Relaxed structures: Fm-3m LiF(100) on C2/m SrBi2O4(100)

10 cells of LiF(100) on 3 of SrBi2O4(100), with [01-3] along [001]; the film is strained by +3.7% and −3.8% in the plane and +0.3% along its normal. The learned potential PET-MAD placed the film on the substrate, for up to three pairs of terminations. DFT then relaxed up to 6 Å on each side of the interface, with the rest of the substrate held and the rest of the film rigid, and the same atoms of each slab alone.

The interface (24 Bi, 90 F, 90 Li, 48 O and 12 Sr atoms), relaxed in r2SCAN+rVV10:
264
Lattice="0 6.0357 0 -13.0122 0 0 0 0 50.4" pbc="T T F"
Bi -10.843 3.102 7.631
Bi -6.505 3.102 7.631
Bi -2.168 3.102 7.631
O -13.009 3.734 7.929
O -8.671 3.734 7.929
O -4.334 3.734 7.929
O -10.841 5.21 7.975
O -6.504 5.21 7.975
O -2.167 5.21 7.975
Bi -8.675 5.894 8.056
Bi -4.338 5.894 8.056
Bi -0.001 5.894 8.056
O -10.841 2.382 9.525
O -6.504 2.382 9.525
O -2.166 2.382 9.525
O -8.674 5.843 10.07
O -4.337 5.843 10.07
O 0.001 5.843 10.07
Sr -8.674 3.428 10.689
Sr -4.336 3.428 10.689
Sr 0.001 3.428 10.689
Sr -10.842 0.557 11.211
Sr -6.505 0.557 11.211
Sr -2.167 0.557 11.211
O -10.844 4.189 11.839
O -6.506 4.189 11.839
O -2.169 4.189 11.839
O -8.675 1.597 12.379
O -4.337 1.597 12.379
O 0 1.597 12.379
Bi -10.844 4.112 13.854
Bi -6.506 4.112 13.854
Bi -2.169 4.112 13.854
O -10.844 0.244 14.006
O -6.506 0.244 14.006
O -2.169 0.244 14.006
O -8.675 4.797 14
O -4.337 4.797 14
O 0 4.797 14
Bi -8.675 0.891 14.293
Bi -4.337 0.891 14.293
Bi 0 0.891 14.293
Bi -8.675 3.786 17.182
Bi -4.337 3.786 17.182
Bi 0 3.786 17.182
O -10.844 4.433 17.468
O -6.506 4.433 17.468
O -2.169 4.433 17.468
O -8.675 5.916 17.474
O -4.337 5.916 17.474
O 0 5.916 17.474
Bi -10.844 0.565 17.621
Bi -6.506 0.565 17.621
Bi -2.169 0.565 17.621
O -8.675 3.08 19.096
O -4.337 3.08 19.096
O 0 3.08 19.096
O -10.846 0.483 19.628
O -6.512 0.492 19.633
O -2.161 0.485 19.63
Sr -10.859 4.106 20.244
Sr -6.514 4.13 20.262
Sr -2.146 4.116 20.261
Sr -8.687 1.241 20.777
Sr -4.328 1.245 20.771
Sr 0 1.242 20.791
O -8.743 4.852 21.425
O -4.3 4.86 21.379
O -12.98 4.895 21.459
O -10.887 2.25 21.919
O -6.479 2.322 21.934
O -2.148 2.269 21.947
Bi -8.675 4.848 23.432
Bi -4.345 4.802 23.383
O -6.512 5.505 23.384
O -4.335 0.923 23.507
O -8.672 0.973 23.474
Bi -13.005 4.829 23.473
O -2.167 5.478 23.573
O -0.001 0.954 23.652
O -10.839 5.52 23.725
Bi -10.831 1.621 23.844
Bi -6.496 1.563 23.803
Bi -2.186 1.568 23.849
F -8.886 0.313 26.815
F -2.399 0.334 26.831
Li -0.409 0.927 26.847
F -1.077 2.742 26.824
F -10.186 3.918 26.83
F -3.694 3.95 26.822
Li -1.758 4.556 26.83
F -12.801 5.145 26.79
F -6.289 5.155 26.838
Li -10.84 5.715 26.791
Li -6.951 0.916 26.934
F -11.505 1.512 26.852
F -4.991 1.537 26.855
Li -9.513 2.129 26.91
Li -3.054 2.144 26.919
F -7.594 2.735 26.853
Li -12.152 3.334 26.894
Li -5.641 3.348 26.903
Li -8.233 4.541 26.899
Li -4.341 5.77 26.894
Li -8.918 0.309 28.831
Li -2.375 0.323 28.824
F -0.437 0.923 28.83
Li -11.499 1.513 28.823
Li -4.99 1.532 28.844
F -9.542 2.126 28.846
F -3.036 2.138 28.845
Li -1.083 2.739 28.82
F -12.147 3.339 28.834
F -5.639 3.343 28.849
Li -10.202 3.939 28.823
Li -3.681 3.953 28.835
F -8.242 4.546 28.845
F -1.736 4.548 28.826
Li -6.289 5.15 28.843
Li -12.799 5.152 28.809
F -10.845 5.743 28.826
F -4.338 5.756 28.845
F -6.944 0.924 28.853
Li -7.594 2.736 28.85
F -8.898 0.319 30.829
F -2.385 0.322 30.825
Li -6.946 0.923 30.834
Li -0.434 0.925 30.825
F -11.498 1.526 30.823
F -4.988 1.53 30.83
Li -9.55 2.129 30.832
Li -3.033 2.134 30.83
F -7.593 2.736 30.831
F -1.084 2.736 30.823
Li -12.149 3.339 30.824
Li -5.638 3.341 30.835
F -10.197 3.941 30.826
F -3.685 3.945 30.828
Li -8.248 4.546 30.833
Li -1.732 4.548 30.826
F -12.797 5.15 30.822
F -6.291 5.15 30.831
Li -10.851 5.749 30.826
Li -4.335 5.756 30.832
Li -8.894 0.322 32.819
Li -2.388 0.322 32.819
F -6.942 0.925 32.819
F -0.436 0.925 32.819
Li -11.496 1.529 32.819
Li -4.99 1.529 32.819
F -9.544 2.132 32.819
F -3.038 2.132 32.819
Li -7.592 2.736 32.819
Li -1.086 2.736 32.819
F -12.147 3.34 32.819
F -5.641 3.34 32.819
Li -10.195 3.943 32.819
Li -3.689 3.943 32.819
F -8.243 4.547 32.819
F -1.737 4.547 32.819
Li -12.797 5.15 32.819
Li -6.291 5.15 32.819
F -10.845 5.754 32.819
F -4.34 5.754 32.819
F -8.894 0.322 34.808
F -2.388 0.322 34.808
Li -6.942 0.925 34.808
Li -0.436 0.925 34.808
F -11.496 1.529 34.808
F -4.99 1.529 34.808
Li -9.544 2.132 34.808
Li -3.038 2.132 34.808
F -7.592 2.736 34.808
F -1.086 2.736 34.808
Li -12.147 3.34 34.808
Li -5.641 3.34 34.808
F -10.195 3.943 34.808
F -3.689 3.943 34.808
Li -8.243 4.547 34.808
Li -1.737 4.547 34.808
F -12.797 5.15 34.808
F -6.291 5.15 34.808
Li -10.845 5.754 34.808
Li -4.34 5.754 34.808
Li -8.894 0.322 36.798
Li -2.388 0.322 36.798
F -6.942 0.925 36.798
F -0.436 0.925 36.798
Li -11.496 1.529 36.798
Li -4.99 1.529 36.798
F -9.544 2.132 36.798
F -3.038 2.132 36.798
Li -7.592 2.736 36.798
Li -1.086 2.736 36.798
F -12.147 3.34 36.798
F -5.641 3.34 36.798
Li -10.195 3.943 36.798
Li -3.689 3.943 36.798
F -8.243 4.547 36.798
F -1.737 4.547 36.798
Li -12.797 5.15 36.798
Li -6.291 5.15 36.798
F -10.845 5.754 36.798
F -4.34 5.754 36.798
F -8.894 0.322 38.787
F -2.388 0.322 38.787
Li -6.942 0.925 38.787
Li -0.436 0.925 38.787
F -11.496 1.529 38.787
F -4.99 1.529 38.787
Li -9.544 2.132 38.787
Li -3.038 2.132 38.787
F -7.592 2.736 38.787
F -1.086 2.736 38.787
Li -12.147 3.34 38.787
Li -5.641 3.34 38.787
F -10.195 3.943 38.787
F -3.689 3.943 38.787
Li -8.243 4.547 38.787
Li -1.737 4.547 38.787
F -12.797 5.15 38.787
F -6.291 5.15 38.787
Li -10.845 5.754 38.787
Li -4.34 5.754 38.787
Li -8.885 0.325 40.787
Li -2.379 0.325 40.787
F -6.941 0.926 40.778
F -0.435 0.926 40.778
Li -11.487 1.532 40.787
Li -4.981 1.532 40.787
F -9.544 2.133 40.778
F -3.038 2.133 40.778
Li -7.584 2.739 40.787
Li -1.078 2.739 40.787
F -12.146 3.34 40.778
F -5.64 3.34 40.778
Li -10.186 3.946 40.787
Li -3.68 3.946 40.787
F -8.243 4.547 40.778
F -1.736 4.547 40.778
Li -12.789 5.153 40.787
Li -6.283 5.153 40.787
F -10.845 5.754 40.778
F -4.339 5.754 40.778
Li -6.939 0.925 42.724
Li -0.433 0.925 42.724
Li -9.542 2.132 42.724
Li -3.036 2.132 42.724
Li -12.144 3.339 42.724
Li -5.638 3.339 42.724
Li -8.241 4.546 42.724
Li -1.734 4.546 42.724
Li -10.843 5.753 42.724
Li -4.337 5.753 42.724
F -8.89 0.323 42.805
F -2.384 0.323 42.805
F -11.493 1.53 42.805
F -4.987 1.53 42.805
F -7.589 2.737 42.805
F -1.083 2.737 42.805
F -10.191 3.944 42.805
F -3.685 3.944 42.805
F -12.794 5.152 42.805
F -6.288 5.152 42.805

The strained slab of Fm-3m LiF(100) alone (90 F and 90 Li atoms), relaxed in r2SCAN+rVV10:
180
Lattice="0 6.0357 0 -13.0122 0 0 0 0 30.24" pbc="T T F"
F -8.894 0.325 7.137
F -2.389 0.325 7.138
F -11.498 1.532 7.137
F -4.989 1.533 7.136
F -7.593 2.739 7.136
F -1.086 2.739 7.138
F -10.194 3.946 7.137
F -3.688 3.947 7.137
F -12.797 5.154 7.138
F -6.292 5.153 7.136
Li -6.943 0.928 7.196
Li -0.43 0.929 7.198
Li -9.54 2.137 7.196
Li -3.039 2.134 7.197
Li -12.149 3.342 7.197
Li -5.639 3.343 7.197
Li -1.74 4.549 7.199
Li -8.242 4.55 7.197
Li -10.846 5.757 7.198
Li -4.336 5.758 7.198
Li -8.899 0.324 9.14
Li -2.387 0.326 9.14
Li -11.498 1.532 9.139
Li -4.994 1.531 9.139
Li -7.595 2.738 9.14
Li -1.089 2.739 9.139
Li -10.198 3.946 9.138
Li -3.69 3.946 9.141
Li -12.801 5.152 9.14
Li -6.295 5.153 9.138
F -6.941 0.929 9.151
F -0.435 0.929 9.152
F -9.544 2.136 9.151
F -3.038 2.136 9.152
F -12.146 3.343 9.152
F -5.64 3.343 9.151
F -8.243 4.55 9.151
F -1.737 4.55 9.152
F -10.844 5.758 9.151
F -4.34 5.758 9.151
F -8.894 0.326 11.141
F -2.388 0.326 11.141
Li -6.945 0.928 11.141
Li -0.437 0.928 11.142
F -11.496 1.533 11.141
F -4.99 1.533 11.141
Li -9.546 2.136 11.141
Li -3.041 2.135 11.141
F -7.593 2.74 11.141
F -1.087 2.74 11.141
Li -12.149 3.342 11.142
Li -5.643 3.343 11.141
F -10.195 3.947 11.141
F -3.689 3.947 11.141
Li -1.741 4.55 11.142
Li -8.246 4.55 11.141
F -12.797 5.154 11.141
F -6.292 5.154 11.141
Li -10.849 5.756 11.142
Li -4.343 5.757 11.141
Li -8.895 0.326 13.134
Li -2.389 0.326 13.134
F -6.944 0.929 13.134
F -0.437 0.929 13.134
Li -11.498 1.533 13.134
Li -4.992 1.533 13.134
F -9.546 2.136 13.134
F -3.04 2.136 13.134
Li -7.594 2.74 13.134
Li -1.088 2.74 13.134
F -12.148 3.344 13.134
F -5.642 3.344 13.134
Li -10.196 3.947 13.134
Li -3.69 3.947 13.134
F -8.245 4.551 13.134
F -1.739 4.551 13.134
Li -12.799 5.154 13.134
Li -6.293 5.154 13.134
F -10.847 5.758 13.134
F -4.341 5.758 13.134
F -8.895 0.326 15.123
F -2.389 0.326 15.123
Li -6.944 0.929 15.123
Li -0.437 0.929 15.123
F -11.498 1.533 15.123
F -4.992 1.533 15.123
Li -9.546 2.136 15.123
Li -3.04 2.136 15.123
F -7.594 2.74 15.123
F -1.088 2.74 15.123
Li -12.148 3.344 15.123
Li -5.642 3.344 15.123
F -10.196 3.947 15.123
F -3.69 3.947 15.123
Li -8.245 4.551 15.123
Li -1.739 4.551 15.123
F -12.799 5.154 15.123
F -6.293 5.154 15.123
Li -10.847 5.758 15.123
Li -4.341 5.758 15.123
Li -8.895 0.326 17.113
Li -2.389 0.326 17.113
F -6.944 0.929 17.113
F -0.437 0.929 17.113
Li -11.498 1.533 17.113
Li -4.992 1.533 17.113
F -9.546 2.136 17.113
F -3.04 2.136 17.113
Li -7.594 2.74 17.113
Li -1.088 2.74 17.113
F -12.148 3.344 17.113
F -5.642 3.344 17.113
Li -10.196 3.947 17.113
Li -3.69 3.947 17.113
F -8.245 4.551 17.113
F -1.739 4.551 17.113
Li -12.799 5.154 17.113
Li -6.293 5.154 17.113
F -10.847 5.758 17.113
F -4.341 5.758 17.113
F -8.895 0.326 19.102
F -2.389 0.326 19.102
Li -6.944 0.929 19.102
Li -0.437 0.929 19.102
F -11.498 1.533 19.102
F -4.992 1.533 19.102
Li -9.546 2.136 19.102
Li -3.04 2.136 19.102
F -7.594 2.74 19.102
F -1.088 2.74 19.102
Li -12.148 3.344 19.102
Li -5.642 3.344 19.102
F -10.196 3.947 19.102
F -3.69 3.947 19.102
Li -8.245 4.551 19.102
Li -1.739 4.551 19.102
F -12.799 5.154 19.102
F -6.293 5.154 19.102
Li -10.847 5.758 19.102
Li -4.341 5.758 19.102
Li -8.887 0.329 21.102
Li -2.381 0.329 21.102
F -6.943 0.929 21.093
F -0.437 0.929 21.093
Li -11.489 1.536 21.102
Li -4.983 1.536 21.102
F -9.545 2.137 21.093
F -3.039 2.137 21.093
Li -7.585 2.743 21.102
Li -1.079 2.743 21.102
F -12.148 3.344 21.093
F -5.642 3.344 21.093
Li -10.188 3.95 21.102
Li -3.682 3.95 21.102
F -8.244 4.551 21.093
F -1.738 4.551 21.093
Li -12.79 5.157 21.102
Li -6.284 5.157 21.102
F -10.847 5.758 21.093
F -4.34 5.758 21.093
Li -6.941 0.929 23.039
Li -0.435 0.929 23.039
Li -9.543 2.136 23.039
Li -3.037 2.136 23.039
Li -12.146 3.343 23.039
Li -5.64 3.343 23.039
Li -8.242 4.55 23.039
Li -1.736 4.55 23.039
Li -10.845 5.757 23.039
Li -4.339 5.757 23.039
F -8.892 0.327 23.12
F -2.386 0.327 23.12
F -11.494 1.534 23.12
F -4.988 1.534 23.12
F -7.591 2.741 23.12
F -1.085 2.741 23.12
F -10.193 3.948 23.12
F -3.687 3.948 23.12
F -12.796 5.155 23.12
F -6.289 5.155 23.12
